Relaxed structures from a DFT study of gaseous Ta(SH)4; name: tetrakis(sulfanyl)tantalum

They can include metastable forms and fragments. An ion may have rearranged or come apart. Learned potentials proposed many of the starting structures.

The neutral form of Ta(SH)4 (4 H, 4 S and 1 Ta atoms, doublet), relaxed in ωB97X-D3(BJ):
9
pbc="F F F"
Ta 0.021 0.288 -0.031
S -1.782 0.521 1.463
H -2.045 -0.795 1.547
S -0.556 0.921 -2.205
H -1.465 -0.04 -2.453
S 1.744 1.693 0.675
H 1.823 1.292 1.957
S 0.664 -1.961 0.008
H 1.596 -1.918 -0.961

The cation of Ta(SH)4 (4 H, 4 S and 1 Ta atoms, charge +1, singlet), relaxed in ωB97X-D3(BJ):
9
pbc="F F F"
Ta -0.212 0.159 0.114
S -1.905 0.184 1.645
H -2.376 -0.953 1.078
S -1.118 0.49 -1.97
H 0.055 0.175 -2.561
S 1.095 1.991 0.562
H 1.794 1.327 1.505
S 0.98 -1.799 0.378
H 1.687 -1.576 -0.75

The anion of Ta(SH)4 (4 H, 4 S and 1 Ta atoms, charge -1, singlet), relaxed in ωB97X-D3(BJ):
9
pbc="F F F"
Ta 0.079 -0.194 0.232
S 0.269 0.519 2.489
H 0.999 1.648 2.426
S -0.738 1.321 -1.402
H -1.946 1.722 -0.966
S -1.197 -2.119 0.784
H -1.424 -2.719 -0.4
S 2.082 -0.487 -1.047
H 1.875 0.31 -2.117
